Relaxed structures from a DFT study of As on Rh's site in Rh (Fm-3m)

They can include metastable forms and reference structures, such as a clean host or a free molecule. Learned potentials proposed many of the starting structures, and made any amorphous part.

A periodic cell (AsRh215), relaxed in r2SCAN:
216
Lattice="0 11.4064 11.4064 11.4064 0 11.4064 11.4064 11.4064 0" pbc="T T T"
As 0 0 0
Rh 1.904 1.904 0
Rh 3.81 3.81 0
Rh 5.703 5.703 0
Rh 7.597 7.597 0
Rh 9.503 9.503 0
Rh 1.904 0 1.904
Rh 0 1.904 1.904
Rh 3.803 1.904 1.904
Rh 1.904 3.803 1.904
Rh 5.705 3.802 1.902
Rh 3.802 5.705 1.902
Rh 7.604 5.702 1.902
Rh 5.702 7.604 1.902
Rh 9.503 7.604 1.904
Rh 7.604 9.503 1.904
Rh 11.406 9.503 1.904
Rh 9.503 11.406 1.904
Rh 3.81 0 3.81
Rh 1.904 1.904 3.803
Rh 5.705 1.902 3.802
Rh 0 3.81 3.81
Rh 3.801 3.801 3.801
Rh 7.604 3.803 3.803
Rh 1.902 5.705 3.802
Rh 5.703 5.703 3.803
Rh 9.504 5.702 3.802
Rh 3.803 7.604 3.803
Rh 7.605 7.605 3.801
Rh 11.406 7.597 3.81
Rh 5.702 9.504 3.802
Rh 9.503 9.503 3.803
Rh 7.597 11.406 3.81
Rh 11.406 11.406 3.803
Rh 5.703 0 5.703
Rh 3.802 1.902 5.705
Rh 7.604 1.902 5.702
Rh 1.902 3.802 5.705
Rh 5.703 3.803 5.703
Rh 9.504 3.802 5.702
Rh 0 5.703 5.703
Rh 3.803 5.703 5.703
Rh 7.604 5.703 5.703
Rh 11.406 5.703 5.703
Rh 1.902 7.604 5.702
Rh 5.703 7.604 5.703
Rh 9.504 7.604 5.705
Rh 13.309 7.604 5.705
Rh 3.802 9.504 5.702
Rh 7.604 9.504 5.705
Rh 11.406 9.505 5.701
Rh 15.209 9.504 5.705
Rh 5.703 11.406 5.703
Rh 9.505 11.406 5.701
Rh 13.308 11.406 5.701
Rh 7.604 13.309 5.705
Rh 11.406 13.308 5.701
Rh 9.504 15.209 5.705
Rh 7.597 0 7.597
Rh 5.702 1.902 7.604
Rh 9.503 1.904 7.604
Rh 3.803 3.803 7.604
Rh 7.605 3.801 7.605
Rh 11.406 3.81 7.597
Rh 1.902 5.702 7.604
Rh 5.703 5.703 7.604
Rh 9.504 5.705 7.604
Rh 13.309 5.705 7.604
Rh 0 7.597 7.597
Rh 3.801 7.605 7.605
Rh 7.604 7.604 7.604
Rh 11.406 7.606 7.606
Rh 15.209 7.604 7.604
Rh 1.904 9.503 7.604
Rh 5.705 9.504 7.604
Rh 9.506 9.506 7.604
Rh 13.307 9.506 7.604
Rh 17.108 9.504 7.604
Rh 3.81 11.406 7.597
Rh 7.606 11.406 7.606
Rh 11.406 11.406 7.604
Rh 15.207 11.406 7.606
Rh 5.705 13.309 7.604
Rh 9.506 13.307 7.604
Rh 13.307 13.307 7.604
Rh 7.604 15.209 7.604
Rh 11.406 15.207 7.606
Rh 9.504 17.108 7.604
Rh 9.503 0 9.503
Rh 7.604 1.904 9.503
Rh 11.406 1.904 9.503
Rh 5.702 3.802 9.504
Rh 9.503 3.803 9.503
Rh 3.802 5.702 9.504
Rh 7.604 5.705 9.504
Rh 11.406 5.701 9.505
Rh 15.209 5.705 9.504
Rh 1.904 7.604 9.503
Rh 5.705 7.604 9.504
Rh 9.506 7.604 9.506
Rh 13.307 7.604 9.506
Rh 17.108 7.604 9.504
Rh 0 9.503 9.503
Rh 3.803 9.503 9.503
Rh 7.604 9.506 9.506
Rh 11.406 9.505 9.505
Rh 15.208 9.506 9.506
Rh 1.904 11.406 9.503
Rh 5.701 11.406 9.505
Rh 9.505 11.406 9.505
Rh 13.307 11.406 9.505
Rh 17.112 11.406 9.505
Rh 7.604 13.307 9.506
Rh 11.406 13.307 9.505
Rh 15.208 13.307 9.506
Rh 5.705 15.209 9.504
Rh 9.506 15.208 9.506
Rh 13.307 15.208 9.506
Rh 7.604 17.108 9.504
Rh 11.406 17.112 9.505
Rh 9.503 1.904 11.406
Rh 7.597 3.81 11.406
Rh 11.406 3.803 11.406
Rh 5.703 5.703 11.406
Rh 9.505 5.701 11.406
Rh 13.308 5.701 11.406
Rh 3.81 7.597 11.406
Rh 7.606 7.606 11.406
Rh 11.406 7.604 11.406
Rh 15.207 7.606 11.406
Rh 1.904 9.503 11.406
Rh 5.701 9.505 11.406
Rh 9.505 9.505 11.406
Rh 13.307 9.505 11.406
Rh 17.112 9.505 11.406
Rh 3.803 11.406 11.406
Rh 7.604 11.406 11.406
Rh 11.406 11.406 11.406
Rh 15.209 11.406 11.406
Rh 19.01 11.406 11.406
Rh 5.701 13.308 11.406
Rh 9.505 13.307 11.406
Rh 13.307 13.307 11.406
Rh 17.112 13.308 11.406
Rh 7.606 15.207 11.406
Rh 11.406 15.209 11.406
Rh 15.207 15.207 11.406
Rh 9.505 17.112 11.406
Rh 13.308 17.112 11.406
Rh 11.406 19.01 11.406
Rh 7.604 5.705 13.309
Rh 11.406 5.701 13.308
Rh 5.705 7.604 13.309
Rh 9.506 7.604 13.307
Rh 13.307 7.604 13.307
Rh 7.604 9.506 13.307
Rh 11.406 9.505 13.307
Rh 15.208 9.506 13.307
Rh 5.701 11.406 13.308
Rh 9.505 11.406 13.307
Rh 13.307 11.406 13.307
Rh 17.112 11.406 13.308
Rh 7.604 13.307 13.307
Rh 11.406 13.307 13.307
Rh 15.208 13.307 13.307
Rh 19.01 13.31 13.31
Rh 9.506 15.208 13.307
Rh 13.307 15.208 13.307
Rh 17.108 15.209 13.309
Rh 20.909 15.209 13.31
Rh 11.406 17.112 13.308
Rh 15.209 17.108 13.309
Rh 13.31 19.01 13.31
Rh 15.209 20.909 13.31
Rh 9.504 5.705 15.209
Rh 7.604 7.604 15.209
Rh 11.406 7.606 15.207
Rh 5.705 9.504 15.209
Rh 9.506 9.506 15.208
Rh 13.307 9.506 15.208
Rh 7.606 11.406 15.207
Rh 11.406 11.406 15.209
Rh 15.207 11.406 15.207
Rh 9.506 13.307 15.208
Rh 13.307 13.307 15.208
Rh 17.108 13.309 15.209
Rh 20.909 13.31 15.209
Rh 11.406 15.207 15.207
Rh 15.209 15.209 15.209
Rh 19.012 15.207 15.207
Rh 13.309 17.108 15.209
Rh 17.11 17.11 15.209
Rh 15.207 19.012 15.207
Rh 13.31 20.909 15.209
Rh 9.504 7.604 17.108
Rh 7.604 9.504 17.108
Rh 11.406 9.505 17.112
Rh 9.505 11.406 17.112
Rh 13.308 11.406 17.112
Rh 11.406 13.308 17.112
Rh 15.209 13.309 17.108
Rh 13.309 15.209 17.108
Rh 17.11 15.209 17.11
Rh 15.209 17.11 17.11
Rh 19.01 17.11 17.11
Rh 17.11 19.01 17.11
Rh 11.406 11.406 19.01
Rh 13.31 13.31 19.01
Rh 15.207 15.207 19.012
Rh 17.11 17.11 19.01
Rh 19.012 19.012 19.012
Rh 20.909 20.909 19.01
Rh 15.209 13.31 20.909
Rh 13.31 15.209 20.909
Rh 20.909 19.01 20.909
Rh 19.01 20.909 20.909
